Relaxed point defects in Hf8C4N (R-3m)

Each is one defect in a periodic cell, named by the atoms that it adds and removes. Nearby atoms may have rearranged, and its site needn't be the most stable one. Unless it was free, the lattice is the bulk crystal's, which may come from another functional.

One N vacancy (C28Hf56N6), relaxed in r2SCAN:
90
Lattice="-8.1669 -2.8291 0 6.5335 -5.6582 0 11.4336 -10.3733 21.0389" pbc="T T T"
N 3.251 -5.659 0.001
N -3.275 -5.645 0
N 0.007 -5.645 0
N -4.884 -2.828 -0.001
N -1.64 -2.842 0
N 1.642 -2.842 0
Hf 3.285 -7.537 1.329
Hf -4.915 -4.701 1.33
Hf -1.637 -4.734 1.329
Hf 1.633 -4.714 1.329
Hf 0.052 -7.515 1.365
Hf 4.849 -4.684 1.365
Hf -0.001 -1.945 1.365
C -0.001 -9.427 2.631
C -1.636 -6.603 2.632
C 1.63 -6.607 2.634
C 4.904 -6.601 2.633
C -3.266 -3.772 2.642
C -0.004 -3.765 2.634
C 3.275 -3.772 2.634
Hf -1.632 -8.487 3.865
Hf 1.644 -8.49 3.906
Hf 4.892 -8.495 3.906
Hf 3.253 -5.666 3.908
Hf -3.269 -5.647 3.905
Hf 0 -5.641 3.909
Hf 1.648 -2.835 3.909
Hf 0.003 -9.426 6.646
Hf -1.63 -6.598 6.646
Hf 4.904 -6.596 6.646
Hf 3.27 -9.426 6.653
Hf 6.538 -9.425 6.651
Hf 1.636 -6.597 6.651
Hf 3.27 -3.769 6.651
C 3.271 -11.313 7.893
C -1.63 -8.483 7.888
C 1.636 -8.484 7.892
C 4.903 -8.482 7.893
C 8.171 -8.483 7.894
C 0.002 -5.654 7.893
C 3.27 -5.656 7.894
Hf 1.637 -10.37 9.141
Hf 4.904 -10.37 9.141
Hf 8.17 -10.37 9.142
Hf 0.003 -7.542 9.14
Hf 3.27 -7.54 9.141
Hf 6.537 -7.54 9.141
Hf 4.905 -4.712 9.139
Hf 4.895 -14.149 11.9
Hf 3.263 -11.321 11.898
Hf 6.53 -11.32 11.898
Hf 9.797 -11.319 11.899
Hf 1.63 -8.491 11.897
Hf 4.897 -8.491 11.898
Hf 8.164 -8.491 11.898
C 6.53 -13.205 13.145
C 9.798 -13.207 13.146
C 1.629 -10.378 13.145
C 4.897 -10.379 13.146
C 8.165 -10.376 13.147
C 6.529 -7.548 13.146
C 11.43 -10.377 13.151
Hf 6.53 -15.092 14.388
Hf 4.896 -12.264 14.393
Hf 8.164 -12.264 14.388
Hf 11.43 -12.263 14.393
Hf 3.263 -9.436 14.388
Hf 6.53 -9.434 14.386
Hf 9.798 -9.434 14.392
Hf 8.153 -16.026 17.13
Hf 6.547 -13.195 17.131
Hf 9.8 -13.219 17.13
Hf 13.069 -13.214 17.134
Hf 4.908 -10.366 17.133
Hf 8.156 -10.37 17.133
Hf 11.433 -10.374 17.174
C 6.526 -15.089 18.405
C 9.804 -15.095 18.405
C 13.067 -15.089 18.396
C 4.897 -12.259 18.406
C 8.17 -12.254 18.404
C 11.436 -12.257 18.407
C 9.801 -9.434 18.408
Hf 9.801 -16.916 19.674
Hf 4.951 -14.177 19.674
Hf 14.716 -14.159 19.709
Hf 8.167 -14.147 19.71
Hf 11.437 -14.127 19.71
Hf 6.515 -11.323 19.71
Hf 9.748 -11.345 19.674
